Relaxed structures from a DFT study of the etch step (*Ge)(*GeH)2GeH + H2O(g) + H2O(g) → (*Ge)(*GeH)GeH(OH) + *GeH2 + H2O(g) (H2O breaking the Ge-Ge chain bond, with a second H2O as the proton's relay) on Ge(110), with one H on each top Ge atom

They can include metastable forms, forms that only their symmetry keeps from distorting, and reference structures, such as a clean host or a free molecule. Many lattices were held, and may come from another functional. Learned potentials proposed many of the starting structures, and made any amorphous part.

A slab (60 Ge, 28 H and 2 O atoms), relaxed in r2SCAN+rVV10 with the first 24 atoms held:
90
Lattice="11.9997 0 0 0 11.3135 0 0 0 27.5" pbc="T T F"
H 2 0.518 6
H 6 0.518 6
H 10 0.518 6
H 0 3.724 6
H 4 3.724 6
H 8 3.724 6
H 2 6.175 6
H 6 6.175 6
H 10 6.175 6
H 0 9.381 6
H 4 9.381 6
H 8 9.381 6
Ge 2 1.414 7.253
Ge 6 1.414 7.253
Ge 10 1.414 7.253
Ge 0 2.828 7.253
Ge 4 2.828 7.253
Ge 8 2.828 7.253
Ge 2 7.071 7.253
Ge 6 7.071 7.253
Ge 10 7.071 7.253
Ge 0 8.485 7.253
Ge 4 8.485 7.253
Ge 8 8.485 7.253
Ge 1.998 -0.001 9.239
Ge 5.999 0 9.238
Ge 9.999 -0.001 9.236
Ge 0.001 4.244 9.237
Ge 4.001 4.244 9.237
Ge 8.001 4.245 9.233
Ge 2.001 5.657 9.239
Ge 6.002 5.657 9.238
Ge 10.001 5.658 9.238
Ge 3.999 9.902 9.235
Ge 7.999 9.902 9.236
Ge 11.998 9.899 9.238
Ge 2 1.408 11.237
Ge 6.002 1.412 11.234
Ge 10.001 1.409 11.232
Ge 0.001 2.828 11.232
Ge 4 2.826 11.23
Ge 8.003 2.828 11.226
Ge 2.006 7.069 11.236
Ge 6.007 7.066 11.236
Ge 10 7.066 11.238
Ge 0.003 8.483 11.233
Ge 4.007 8.486 11.231
Ge 8.003 8.49 11.234
Ge 6.006 0.011 13.24
Ge 10.006 0.001 13.232
Ge 0.005 4.238 13.232
Ge 4.006 4.244 13.224
Ge 8.008 4.216 13.237
Ge 6.016 5.646 13.231
Ge 9.999 5.647 13.234
Ge 2.004 5.655 13.233
Ge 0.003 9.892 13.234
Ge 4.012 9.896 13.233
Ge 8.003 9.9 13.237
Ge 2.006 11.305 13.234
Ge 2.004 1.424 15.21
Ge 6.007 1.421 15.233
Ge 10.013 1.408 15.224
Ge 0.003 2.809 15.208
Ge 4.007 2.807 15.193
Ge 8.015 2.791 15.223
Ge 2.004 7.079 15.214
Ge 6.011 7.079 15.208
Ge 10.002 7.076 15.213
Ge 0.002 8.464 15.214
Ge 4.007 8.462 15.209
Ge 8.009 8.472 15.218
H 3.978 3.725 16.443
H 8.044 3.753 16.43
H 2.013 0.521 16.47
H 5.971 0.509 16.47
H 10.04 0.487 16.462
H 0.011 3.713 16.467
H 2.008 6.172 16.471
H 6.008 6.17 16.47
H 10.001 6.174 16.473
H 4.011 9.363 16.47
H 8.002 9.375 16.475
H 11.997 9.368 16.473
H 6.37 4.073 17.816
O 7.93 1.317 18.214
H 5.164 3.27 18.278
H 7.284 2.014 18.429
O 6.083 3.455 18.5
H 8.551 1.318 18.949

A slab (60 Ge, 28 H and 2 O atoms), relaxed in r2SCAN+rVV10 with the first 24 atoms held:
90
Lattice="11.9997 0 0 0 11.3135 0 0 0 27.5" pbc="T T F"
H 2 0.518 6
H 6 0.518 6
H 10 0.518 6
H 0 3.724 6
H 4 3.724 6
H 8 3.724 6
H 2 6.175 6
H 6 6.175 6
H 10 6.175 6
H 0 9.381 6
H 4 9.381 6
H 8 9.381 6
Ge 2 1.414 7.253
Ge 6 1.414 7.253
Ge 10 1.414 7.253
Ge 0 2.828 7.253
Ge 4 2.828 7.253
Ge 8 2.828 7.253
Ge 2 7.071 7.253
Ge 6 7.071 7.253
Ge 10 7.071 7.253
Ge 0 8.485 7.253
Ge 4 8.485 7.253
Ge 8 8.485 7.253
Ge 2.006 0.006 9.238
Ge 4.002 4.238 9.244
Ge 7.996 4.244 9.237
Ge 11.996 4.237 9.233
Ge 1.995 5.648 9.232
Ge 5.997 5.657 9.237
Ge 10.001 5.659 9.237
Ge 0.011 9.908 9.231
Ge 4 9.902 9.236
Ge 7.997 9.904 9.235
Ge 10.001 11.308 9.235
Ge 6.002 0.005 9.254
Ge 2.007 1.405 11.243
Ge 10.002 1.402 11.231
Ge 0 2.817 11.224
Ge 4.004 2.822 11.244
Ge 8.007 2.82 11.231
Ge 1.993 7.05 11.229
Ge 5.99 7.075 11.226
Ge 10.018 7.111 11.204
Ge 0.016 8.514 11.234
Ge 3.98 8.472 11.22
Ge 7.995 8.49 11.228
Ge 6.001 1.408 11.273
Ge 9.972 0.001 13.239
Ge 11.986 4.237 13.205
Ge 8.04 4.315 13.158
Ge 2.011 5.608 13.212
Ge 6.007 5.658 13.214
Ge 10.035 5.716 13.188
Ge 3.987 9.849 13.234
Ge 0.009 9.93 13.241
Ge 7.999 9.868 13.25
Ge 2.017 0.02 13.263
Ge 4.034 4.205 13.258
Ge 6 11.266 13.256
Ge 9.952 1.449 15.204
Ge 1.957 1.482 15.231
Ge 11.952 2.825 15.19
Ge 1.981 7.025 15.182
Ge 6.019 7.043 15.212
Ge 10.03 7.104 15.199
Ge 3.989 8.379 15.206
Ge 8.007 8.449 15.233
Ge 0.028 8.479 15.195
Ge 3.978 2.842 15.294
Ge 8.295 3.227 15.294
Ge 5.396 0.863 15.454
H 6.917 2.904 15.887
H 4.357 11.152 15.929
H 8.902 4.256 16.26
H 11.927 3.74 16.439
H 1.943 6.129 16.444
H 6.028 6.112 16.45
H 1.92 0.572 16.482
H 9.91 0.584 16.49
H 4.007 3.762 16.521
H 10.08 6.2 16.452
H 3.945 9.206 16.511
H 0.056 9.362 16.467
H 7.997 9.359 16.482
H 7.393 1.073 16.704
O 6.572 0.578 16.809
H 5.325 1.151 18.155
O 4.481 1.554 18.42
H 4.027 0.87 18.92

A slab (60 Ge, 28 H and 2 O atoms), relaxed in r2SCAN+rVV10 with the first 24 atoms held:
90
Lattice="11.9997 0 0 0 11.3135 0 0 0 27.5" pbc="T T F"
H 2 0.518 6
H 6 0.518 6
H 10 0.518 6
H 0 3.724 6
H 4 3.724 6
H 8 3.724 6
H 2 6.175 6
H 6 6.175 6
H 10 6.175 6
H 0 9.381 6
H 4 9.381 6
H 8 9.381 6
Ge 2 1.414 7.253
Ge 6 1.414 7.253
Ge 10 1.414 7.253
Ge 0 2.828 7.253
Ge 4 2.828 7.253
Ge 8 2.828 7.253
Ge 2 7.071 7.253
Ge 6 7.071 7.253
Ge 10 7.071 7.253
Ge 0 8.485 7.253
Ge 4 8.485 7.253
Ge 8 8.485 7.253
Ge 2 -0.001 9.238
Ge 6.002 0.002 9.24
Ge 10.001 0.001 9.238
Ge 0.004 4.247 9.235
Ge 4.004 4.243 9.235
Ge 8.004 4.243 9.238
Ge 2.005 5.657 9.237
Ge 6.004 5.656 9.237
Ge 10.002 5.658 9.239
Ge 0 9.9 9.236
Ge 4.002 9.902 9.236
Ge 8.001 9.902 9.234
Ge 2.009 1.408 11.235
Ge 6.01 1.408 11.241
Ge 10.011 1.411 11.235
Ge 0.011 2.83 11.23
Ge 4.011 2.825 11.224
Ge 8.01 2.827 11.235
Ge 2.008 7.069 11.236
Ge 6.007 7.067 11.233
Ge 10.004 7.067 11.239
Ge 0.005 8.484 11.233
Ge 4.009 8.488 11.235
Ge 8.005 8.489 11.232
Ge 10.009 0 13.234
Ge 0.01 4.235 13.235
Ge 4.01 4.222 13.227
Ge 8.011 4.224 13.244
Ge 2.015 5.645 13.228
Ge 6.01 5.639 13.222
Ge 10.007 5.648 13.234
Ge 0.008 9.892 13.235
Ge 4.016 9.903 13.236
Ge 8.001 9.909 13.226
Ge 2.007 11.308 13.235
Ge 6.007 0.024 13.26
Ge 2.008 1.422 15.211
Ge 9.999 1.426 15.215
Ge 0.005 2.805 15.211
Ge 4.003 2.81 15.212
Ge 8.002 2.816 15.237
Ge 2.014 7.078 15.205
Ge 6.021 7.09 15.182
Ge 10.008 7.074 15.214
Ge 0.008 8.46 15.214
Ge 4.013 8.469 15.214
Ge 8.021 8.477 15.201
Ge 6.005 1.434 15.262
H 3.945 3.76 16.419
H 6.052 6.172 16.442
H 2.008 0.516 16.467
H 6 0.493 16.477
H 10.01 0.513 16.467
H 0.01 3.713 16.467
H 8.031 3.734 16.472
H 2.014 6.171 16.469
H 9.996 6.175 16.476
H 0.013 9.361 16.475
H 4.018 9.358 16.482
H 8.002 9.368 16.469
H 4.869 5.824 17.873
O 5.652 2.786 18.261
H 3.489 5.312 18.265
H 5.213 3.635 18.452
O 4.404 5.336 18.567
H 6.095 2.547 19.079

A slab (60 Ge, 28 H and 2 O atoms), relaxed in r2SCAN+rVV10 with the first 24 atoms held:
90
Lattice="11.9997 0 0 0 11.3135 0 0 0 27.5" pbc="T T F"
H 2 0.518 6
H 6 0.518 6
H 10 0.518 6
H 0 3.724 6
H 4 3.724 6
H 8 3.724 6
H 2 6.175 6
H 6 6.175 6
H 10 6.175 6
H 0 9.381 6
H 4 9.381 6
H 8 9.381 6
Ge 2 1.414 7.253
Ge 6 1.414 7.253
Ge 10 1.414 7.253
Ge 0 2.828 7.253
Ge 4 2.828 7.253
Ge 8 2.828 7.253
Ge 2 7.071 7.253
Ge 6 7.071 7.253
Ge 10 7.071 7.253
Ge 0 8.485 7.253
Ge 4 8.485 7.253
Ge 8 8.485 7.253
Ge 5.999 0.001 9.237
Ge 9.997 0.001 9.239
Ge 0 4.246 9.236
Ge 4.001 4.246 9.235
Ge 8.002 4.245 9.235
Ge 2.001 5.657 9.238
Ge 6.002 5.657 9.239
Ge 10 5.658 9.238
Ge 3.999 9.902 9.235
Ge 7.997 9.901 9.236
Ge 11.996 9.901 9.236
Ge 1.997 11.312 9.236
Ge 2.001 1.414 11.229
Ge 6.003 1.41 11.233
Ge 9.998 1.412 11.236
Ge 4.004 2.829 11.229
Ge 7.999 2.832 11.232
Ge 11.998 2.83 11.231
Ge 2.001 7.067 11.235
Ge 6 7.064 11.239
Ge 9.995 7.066 11.238
Ge 4.002 8.485 11.229
Ge 7.997 8.487 11.234
Ge 11.997 8.482 11.231
Ge 6.002 0.018 13.242
Ge 4.003 4.234 13.234
Ge 7.997 4.223 13.244
Ge 11.998 4.241 13.233
Ge 2.003 5.651 13.233
Ge 6.004 5.651 13.239
Ge 9.992 5.651 13.237
Ge 4.012 9.901 13.225
Ge 7.994 9.899 13.235
Ge 11.998 9.893 13.23
Ge 2.002 11.302 13.216
Ge 9.997 11.311 13.234
Ge 1.996 1.435 15.177
Ge 6.002 1.42 15.243
Ge 9.988 1.424 15.214
Ge 4.006 2.809 15.216
Ge 7.99 2.813 15.238
Ge 11.987 2.812 15.211
Ge 2 7.086 15.209
Ge 5.997 7.083 15.218
Ge 9.991 7.083 15.214
Ge 3.999 8.475 15.207
Ge 7.994 8.475 15.219
Ge 11.995 8.466 15.209
H 1.982 0.506 16.432
H 5.991 0.454 16.438
H 10.007 0.514 16.468
H 0.012 3.709 16.475
H 3.962 3.718 16.461
H 8.021 3.736 16.466
H 2.004 6.184 16.47
H 5.991 6.178 16.477
H 9.994 6.18 16.474
H 3.997 9.38 16.468
H 7.995 9.376 16.478
H 11.998 9.372 16.467
H 3.51 0.513 17.677
O 6.125 2.535 18.283
H 5.381 1.928 18.438
O 3.981 0.67 18.507
H 5.781 3.405 18.504
H 3.293 0.676 19.18

A slab (60 Ge, 28 H and 2 O atoms), relaxed in r2SCAN+rVV10 with the first 24 atoms held:
90
Lattice="11.9997 0 0 0 11.3135 0 0 0 27.5" pbc="T T F"
H 2 0.518 6
H 6 0.518 6
H 10 0.518 6
H 0 3.724 6
H 4 3.724 6
H 8 3.724 6
H 2 6.175 6
H 6 6.175 6
H 10 6.175 6
H 0 9.381 6
H 4 9.381 6
H 8 9.381 6
Ge 2 1.414 7.253
Ge 6 1.414 7.253
Ge 10 1.414 7.253
Ge 0 2.828 7.253
Ge 4 2.828 7.253
Ge 8 2.828 7.253
Ge 2 7.071 7.253
Ge 6 7.071 7.253
Ge 10 7.071 7.253
Ge 0 8.485 7.253
Ge 4 8.485 7.253
Ge 8 8.485 7.253
Ge 2.001 0.001 9.238
Ge 6.001 0 9.235
Ge 10.002 0.001 9.238
Ge 3.999 4.244 9.237
Ge 7.999 4.246 9.236
Ge 11.998 4.244 9.237
Ge 1.999 5.657 9.238
Ge 5.998 5.658 9.239
Ge 9.999 5.657 9.238
Ge 0.001 9.9 9.237
Ge 4.002 9.901 9.236
Ge 8.001 9.901 9.236
Ge 2.005 1.413 11.234
Ge 6.003 1.411 11.227
Ge 10.002 1.414 11.233
Ge 0.004 2.83 11.234
Ge 4.005 2.831 11.233
Ge 8.002 2.831 11.232
Ge 2.004 7.066 11.237
Ge 6.002 7.065 11.239
Ge 10.001 7.066 11.237
Ge 0.003 8.483 11.232
Ge 4.003 8.486 11.233
Ge 8.002 8.485 11.233
Ge 2.005 0.001 13.233
Ge 5.998 0.017 13.231
Ge 0.002 4.24 13.235
Ge 4.002 4.225 13.244
Ge 7.997 4.229 13.242
Ge 5.999 5.649 13.237
Ge 2.007 5.651 13.235
Ge 9.996 5.65 13.236
Ge 0.007 9.894 13.232
Ge 4.007 9.9 13.231
Ge 7.993 9.905 13.227
Ge 10.003 11.305 13.224
Ge 2.009 1.423 15.217
Ge 5.99 1.416 15.226
Ge 10.002 1.439 15.187
Ge 0.011 2.813 15.215
Ge 4.004 2.812 15.233
Ge 7.986 2.804 15.226
Ge 2.001 7.078 15.216
Ge 5.994 7.08 15.216
Ge 10 7.083 15.212
Ge 0.001 8.467 15.212
Ge 3.997 8.473 15.213
Ge 7.996 8.467 15.201
H 5.99 0.44 16.414
H 10.032 0.511 16.442
H 1.997 0.513 16.47
H 3.992 3.727 16.467
H 8.02 3.71 16.47
H 11.995 3.712 16.476
H 2.003 6.175 16.475
H 6.003 6.177 16.476
H 9.995 6.184 16.474
H 3.999 9.375 16.473
H 8 9.372 16.466
H 11.998 9.371 16.471
H 8.661 0.554 17.766
O 5.923 2.39 18.27
H 6.675 1.79 18.421
H 7.651 10.95 18.444
O 8.04 0.515 18.508
H 6.04 3.101 18.905

A slab (60 Ge, 28 H and 2 O atoms), relaxed in r2SCAN+rVV10 with the first 24 atoms held:
90
Lattice="11.9997 0 0 0 11.3135 0 0 0 27.5" pbc="T T F"
H 2 0.518 6
H 6 0.518 6
H 10 0.518 6
H 0 3.724 6
H 4 3.724 6
H 8 3.724 6
H 2 6.175 6
H 6 6.175 6
H 10 6.175 6
H 0 9.381 6
H 4 9.381 6
H 8 9.381 6
Ge 2 1.414 7.253
Ge 6 1.414 7.253
Ge 10 1.414 7.253
Ge 0 2.828 7.253
Ge 4 2.828 7.253
Ge 8 2.828 7.253
Ge 2 7.071 7.253
Ge 6 7.071 7.253
Ge 10 7.071 7.253
Ge 0 8.485 7.253
Ge 4 8.485 7.253
Ge 8 8.485 7.253
Ge 2.001 0.002 9.239
Ge 6 0 9.238
Ge 10.001 0 9.237
Ge 0 4.246 9.237
Ge 4 4.245 9.236
Ge 8.001 4.245 9.234
Ge 2 5.659 9.239
Ge 6.001 5.658 9.238
Ge 10 5.659 9.239
Ge 0.002 9.902 9.235
Ge 4 9.903 9.235
Ge 8.001 9.902 9.236
Ge 1.999 1.413 11.237
Ge 6.001 1.412 11.234
Ge 9.999 1.411 11.232
Ge 4.001 2.829 11.231
Ge 8 2.829 11.226
Ge 11.998 2.831 11.233
Ge 2 7.073 11.236
Ge 6.003 7.071 11.234
Ge 10 7.069 11.238
Ge 4.003 8.49 11.232
Ge 8.002 8.492 11.236
Ge 11.998 8.491 11.234
Ge 6.003 0.014 13.242
Ge 10.003 0.018 13.242
Ge 4.001 4.248 13.226
Ge 8.003 4.22 13.232
Ge 11.997 4.238 13.235
Ge 6.012 5.649 13.228
Ge 1.995 5.656 13.231
Ge 9.994 5.651 13.232
Ge 4.006 9.903 13.233
Ge 8.005 9.91 13.235
Ge 11.996 9.902 13.235
Ge 2.001 11.312 13.236
Ge 1.995 1.427 15.215
Ge 6.015 1.434 15.231
Ge 9.999 1.427 15.238
Ge 4.002 2.802 15.189
Ge 8.011 2.821 15.231
Ge 11.996 2.816 15.219
Ge 1.996 7.082 15.209
Ge 6.006 7.09 15.199
Ge 9.998 7.08 15.21
Ge 3.998 8.466 15.206
Ge 8.007 8.478 15.213
Ge 11.996 8.47 15.213
H 3.973 3.724 16.44
H 8.014 3.791 16.425
H 2.012 0.525 16.475
H 5.982 0.529 16.476
H 10.015 0.501 16.473
H 0.009 3.724 16.474
H 2.002 6.178 16.468
H 6.003 6.183 16.464
H 9.997 6.181 16.472
H 3.998 9.364 16.468
H 8 9.375 16.476
H 11.996 9.369 16.475
H 5.259 3.579 17.856
O 8.063 1.807 18.28
H 6.357 4.548 18.266
H 7.313 2.408 18.446
O 5.961 3.703 18.509
H 7.972 1.107 18.932

A slab (60 Ge, 26 H and 1 O atoms), relaxed in r2SCAN+rVV10 with the first 24 atoms held:
87
Lattice="11.9997 0 0 0 11.3135 0 0 0 27.5" pbc="T T F"
H 2 0.518 6
H 6 0.518 6
H 10 0.518 6
H 0 3.724 6
H 4 3.724 6
H 8 3.724 6
H 2 6.175 6
H 6 6.175 6
H 10 6.175 6
H 0 9.381 6
H 4 9.381 6
H 8 9.381 6
Ge 2 1.414 7.253
Ge 6 1.414 7.253
Ge 10 1.414 7.253
Ge 0 2.828 7.253
Ge 4 2.828 7.253
Ge 8 2.828 7.253
Ge 2 7.071 7.253
Ge 6 7.071 7.253
Ge 10 7.071 7.253
Ge 0 8.485 7.253
Ge 4 8.485 7.253
Ge 8 8.485 7.253
Ge 9.993 0.005 9.236
Ge 0.005 4.237 9.232
Ge 4.003 4.24 9.241
Ge 7.998 4.24 9.245
Ge 10.006 5.647 9.231
Ge 2 5.658 9.235
Ge 6.001 5.656 9.236
Ge 4.002 9.904 9.234
Ge 8 9.903 9.236
Ge 11.988 9.907 9.232
Ge 1.998 11.309 9.237
Ge 5.997 0.004 9.25
Ge 2.003 1.401 11.237
Ge 9.997 1.405 11.241
Ge 0.003 2.816 11.222
Ge 3.991 2.826 11.241
Ge 7.997 2.818 11.243
Ge 10.009 7.047 11.232
Ge 1.981 7.11 11.201
Ge 6.009 7.074 11.225
Ge 4.004 8.49 11.228
Ge 8.023 8.468 11.216
Ge 11.986 8.514 11.236
Ge 5.997 1.409 11.266
Ge 0.01 4.23 13.209
Ge 3.945 4.303 13.183
Ge 9.988 5.602 13.216
Ge 1.96 5.713 13.182
Ge 5.976 5.651 13.208
Ge 8.026 9.846 13.227
Ge 0.01 9.934 13.242
Ge 4.007 9.876 13.247
Ge 6.019 11.261 13.24
Ge 2.039 0.019 13.26
Ge 9.994 0.011 13.253
Ge 7.956 4.207 13.257
Ge 2.079 1.456 15.24
Ge 10.044 1.47 15.217
Ge 0.056 2.812 15.19
Ge 5.989 7.039 15.203
Ge 10.025 7.023 15.183
Ge 1.967 7.099 15.194
Ge 3.997 8.439 15.218
Ge 8.019 8.378 15.197
Ge 11.976 8.482 15.194
Ge 8.007 2.814 15.276
Ge 3.724 3.233 15.338
Ge 6.525 0.879 15.446
H 5.127 2.997 15.889
H 7.494 11.149 16.043
H 3.092 4.285 16.263
H 0.038 3.737 16.434
H 5.98 6.117 16.448
H 2.069 0.579 16.511
H 10.063 0.557 16.47
H 7.983 3.708 16.53
H 10.058 6.132 16.45
H 1.923 6.201 16.451
H 8.059 9.206 16.503
H 4.002 9.337 16.484
H 11.945 9.359 16.471
O 5.147 0.796 16.624
H 5.221 11.272 17.1
